Relaxed crystal structures

MoIn26P27 (F-43m), relaxed in r2SCAN+rVV10:
{"group": "F-43m", "cell": {"a": 17.615}, "sites": [["Mo", "4a", 0, 0, 0], ["In", "16e", 0.3333, 0.3333, 0.3333], ["In", "16e", 0.6666, 0.6666, 0.6666], ["In", "24f", 0.3333, 0, 0], ["In", "48h", 0.1657, 0.1657, 1], ["P", "4c", 0.25, 0.25, 0.25], ["P", "16e", 0.5833, 0.5833, 0.5833], ["P", "16e", 0.9222, 0.9222, 0.9222], ["P", "24g", 0.5832, 0.25, 0.25], ["P", "48h", 0.0833, 0.0833, 0.2501]]}

TcIn26P26Se (F-43m), relaxed in r2SCAN+rVV10:
{"group": "F-43m", "cell": {"a": 17.635}, "sites": [["Tc", "4a", 0, 0, 0], ["In", "16e", 0.3387, 0.3387, 0.3387], ["In", "16e", 0.667, 0.667, 0.667], ["In", "24f", 0.3333, 0, 0], ["In", "48h", 0.1648, 0.1648, 0.9976], ["Se", "4c", 0.25, 0.25, 0.25], ["P", "16e", 0.5835, 0.5835, 0.5835], ["P", "16e", 0.9245, 0.9245, 0.9245], ["P", "24g", 0.5832, 0.25, 0.25], ["P", "48h", 0.0828, 0.0828, 0.2485]]}

MoIn26P26Cl (R3m), relaxed in r2SCAN+rVV10:
{"group": "R3m", "cell": {"a": 12.516, "c": 30.585}, "sites": [["Mo", "3a", 0, 0, 1.0008], ["In", "3a", 0, 0, 0.3324], ["In", "3a", 0, 0, 0.6662], ["In", "18c", 0.3293, -0.002, -0.002], ["In", "9b", 0.2228, 0.7772, 0.1118], ["In", "9b", 0.5555, 0.4445, 0.1111], ["In", "9b", 0.8763, 0.1237, 0.1143], ["In", "9b", 0.1098, 0.8902, 0.8912], ["In", "9b", 0.4453, 0.5547, 0.8893], ["In", "9b", 0.7784, 0.2216, 0.8892], ["Cl", "3a", 0, 0, 0.0899], ["P", "3a", 0, 0, 0.4162], ["P", "3a", 0, 0, 0.7498], ["P", "18c", 0.3333, -0.0024, 0.0821], ["P", "9b", 0.2227, 0.7773, 0.1948], ["P", "9b", 0.5559, 0.4441, 0.1945], ["P", "9b", 0.8885, 0.1115, 0.1959], ["P", "9b", 0.1062, 0.8938, 0.974], ["P", "9b", 0.4445, 0.5555, 0.9724], ["P", "9b", 0.7779, 0.2221, 0.9724]]}

MoIn26SnP26 (F-43m), relaxed in r2SCAN+rVV10:
{"group": "F-43m", "cell": {"a": 17.738}, "sites": [["Mo", "4a", 0, 0, 0], ["P", "16e", 0.333, 0.333, 0.333], ["P", "16e", 0.6669, 0.6669, 0.6669], ["P", "24f", 0.3335, 0, 0], ["P", "48h", 0.1683, 0.1683, -0.0003], ["Sn", "4c", 0.25, 0.25, 0.25], ["In", "16e", 0.5838, 0.5838, 0.5838], ["In", "16e", 0.9135, 0.9135, 0.9135], ["In", "24g", 0.5835, 0.25, 0.25], ["In", "48h", 0.0827, 0.0827, 0.248]]}

MoIn26SnP26 (F-43m), relaxed in r2SCANh:
{"group": "F-43m", "cell": {"a": 17.763}, "sites": [["Mo", "4a", 0, 0, 0], ["P", "16e", 0.3328, 0.3328, 0.3328], ["P", "16e", 0.6669, 0.6669, 0.6669], ["P", "24f", 0.3335, 0, 0], ["P", "48h", 0.1683, 0.1683, 0.9998], ["Sn", "4c", 0.25, 0.25, 0.25], ["In", "16e", 0.5838, 0.5838, 0.5838], ["In", "16e", 0.9133, 0.9133, 0.9133], ["In", "24g", 0.5835, 0.25, 0.25], ["In", "48h", 0.0828, 0.0828, 0.2481]]}

LiMoIn26P26 (F-43m), relaxed in r2SCAN+rVV10:
{"group": "F-43m", "cell": {"a": 17.691}, "sites": [["Mo", "4a", 0, 0, 0], ["P", "16e", 0.329, 0.329, 0.329], ["P", "16e", 0.6663, 0.6663, 0.6663], ["P", "24f", 0.3331, 0, 0], ["P", "48h", 0.1677, 0.1677, 0.0029], ["Li", "4c", 0.25, 0.25, 0.25], ["In", "16e", 0.5825, 0.5825, 0.5825], ["In", "16e", 0.9054, 0.9054, 0.9054], ["In", "24g", 0.5835, 0.25, 0.25], ["In", "48h", 0.0854, 0.0854, 0.2553]]}

LiMoIn26P26 (R3m), relaxed in r2SCAN+rVV10:
{"group": "R3m", "cell": {"a": 12.428, "c": 30.163}, "sites": [["Mo", "3a", 0, 0, 0.0581], ["P", "3a", 0, 0, 0.3324], ["P", "3a", 0, 0, 0.6673], ["P", "18c", 0.3318, -0.0008, -0.0004], ["P", "9b", 0.2222, 0.7778, 0.1104], ["P", "9b", 0.5555, 0.4445, 0.112], ["P", "9b", 0.8984, 0.1016, 0.1061], ["P", "9b", 0.1083, 0.8917, 0.8938], ["P", "9b", 0.4431, 0.5569, 0.8863], ["P", "9b", 0.7777, 0.2223, 0.8891], ["Li", "3a", 0, 0, 0.1506], ["In", "3a", 0, 0, 0.4163], ["In", "3a", 0, 0, 0.7512], ["In", "18c", 0.3321, 0.0014, 0.0837], ["In", "9b", 0.2226, 0.7774, 0.1941], ["In", "9b", 0.5562, 0.4438, 0.1959], ["In", "9b", 0.8827, 0.1173, 0.1934], ["In", "9b", 0.0988, 0.9012, 0.9806], ["In", "9b", 0.4439, 0.5561, 0.9707], ["In", "9b", 0.7777, 0.2223, 0.973]]}

MoCuIn26P26 (R3m), relaxed in r2SCAN+rVV10:
{"group": "R3m", "cell": {"a": 12.413, "c": 30.271}, "sites": [["Mo", "3a", 0, 0, 0.0499], ["P", "3a", 0, 0, 0.333], ["P", "3a", 0, 0, 0.6672], ["P", "18c", 0.3304, -0.001, -0.0001], ["P", "9b", 0.2224, 0.7776, 0.1113], ["P", "9b", 0.5552, 0.4448, 0.1114], ["P", "9b", 0.9002, 0.0998, 0.1047], ["P", "9b", 0.1107, 0.8893, 0.8913], ["P", "9b", 0.4445, 0.5555, 0.888], ["P", "9b", 0.7782, 0.2218, 0.8894], ["Cu", "3a", 0, 0, 0.1353], ["In", "3a", 0, 0, 0.4166], ["In", "3a", 0, 0, 0.7507], ["In", "18c", 0.3306, 0, 0.0838], ["In", "9b", 0.2232, 0.7768, 0.1948], ["In", "9b", 0.5563, 0.4437, 0.1951], ["In", "9b", 0.8882, 0.1118, 0.1927], ["In", "9b", 0.0998, 0.9002, 0.9771], ["In", "9b", 0.4444, 0.5556, 0.9718], ["In", "9b", 0.7779, 0.2221, 0.9731]]}

LiWIn26P26 (F-43m), relaxed in r2SCAN:
{"group": "F-43m", "cell": {"a": 17.753}, "sites": [["W", "4a", 0, 0, 0], ["P", "16e", 0.3293, 0.3293, 0.3293], ["P", "16e", 0.6663, 0.6663, 0.6663], ["P", "24f", 0.3331, 0, 0], ["P", "48h", 0.1677, 0.1677, 0.0028], ["Li", "4c", 0.25, 0.25, 0.25], ["In", "16e", 0.5825, 0.5825, 0.5825], ["In", "16e", 0.9061, 0.9061, 0.9061], ["In", "24g", 0.5836, 0.25, 0.25], ["In", "48h", 0.0853, 0.0853, 0.2553]]}

LiWIn26P26 (F-43m), relaxed in r2SCAN+rVV10:
{"group": "F-43m", "cell": {"a": 17.685}, "sites": [["W", "4a", 0, 0, 0], ["P", "16e", 0.329, 0.329, 0.329], ["P", "16e", 0.6663, 0.6663, 0.6663], ["P", "24f", 0.3331, 0, 0], ["P", "48h", 0.1676, 0.1676, 0.003], ["Li", "4c", 0.25, 0.25, 0.25], ["In", "16e", 0.5825, 0.5825, 0.5825], ["In", "16e", 0.9061, 0.9061, 0.9061], ["In", "24g", 0.5835, 0.25, 0.25], ["In", "48h", 0.0854, 0.0854, 0.2553]]}

LiWIn26P26 (Cm), relaxed in r2SCAN:
{"group": "Cm", "cell": {"a": 21.492, "b": 12.448, "c": 12.482, "beta": 124.52}, "sites": [["Li", "2a", 0.0002, 0, 0.0011], ["W", "2a", 0.1627, 0, 0.5062], ["In", "2a", 0.0004, 0, 0.6804], ["In", "2a", 0.3251, 0, 0.7412], ["In", "2a", 0.3384, 0, 0.3357], ["In", "2a", 0.3424, 0, 1.0016], ["In", "2a", 0.6691, 0, 0.0174], ["In", "2a", 0.6689, 0, 0.3447], ["In", "2a", 0.6701, 0, 0.6882], ["In", "2a", 0.9815, 0, 0.3082], ["In", "4b", 0.0009, 0.3386, 0.3518], ["In", "4b", 0.006, 0.3266, 0.0169], ["In", "4b", 0.165, 0.1737, 0.3205], ["In", "4b", 0.1683, 0.1665, 0.0095], ["In", "4b", 0.1756, 0.1531, 0.6864], ["In", "4b", 0.3323, 0.336, 0.343], ["In", "4b", 0.336, 0.3352, 0.013], ["In", "4b", 0.3378, 0.3354, 0.685], ["In", "4b", 0.4998, 0.1646, 0.6875], ["P", "2a", 0.2486, 0, 0.4479], ["P", "2a", 0.2546, 0, 0.0869], ["P", "2a", 0.5841, 0, 0.0982], ["P", "2a", 0.5848, 0, 0.7683], ["P", "2a", 0.5891, 0, 0.4387], ["P", "2a", 0.9167, 0, 0.071], ["P", "2a", 0.9188, 0, 0.4288], ["P", "2a", 0.9194, 0, 0.7658], ["P", "4b", 0.0811, 0.1548, 0.0823], ["P", "4b", 0.0829, 0.154, 0.4147], ["P", "4b", 0.0855, 0.1664, 0.7594], ["P", "4b", 0.2506, 0.3286, 0.7632], ["P", "4b", 0.2519, 0.3321, 0.4337], ["P", "4b", 0.252, 0.3328, 0.096], ["P", "4b", 0.4135, 0.161, 0.7687], ["P", "4b", 0.4173, 0.1689, 0.4364], ["P", "4b", 0.4236, 0.1708, 0.1058]]}
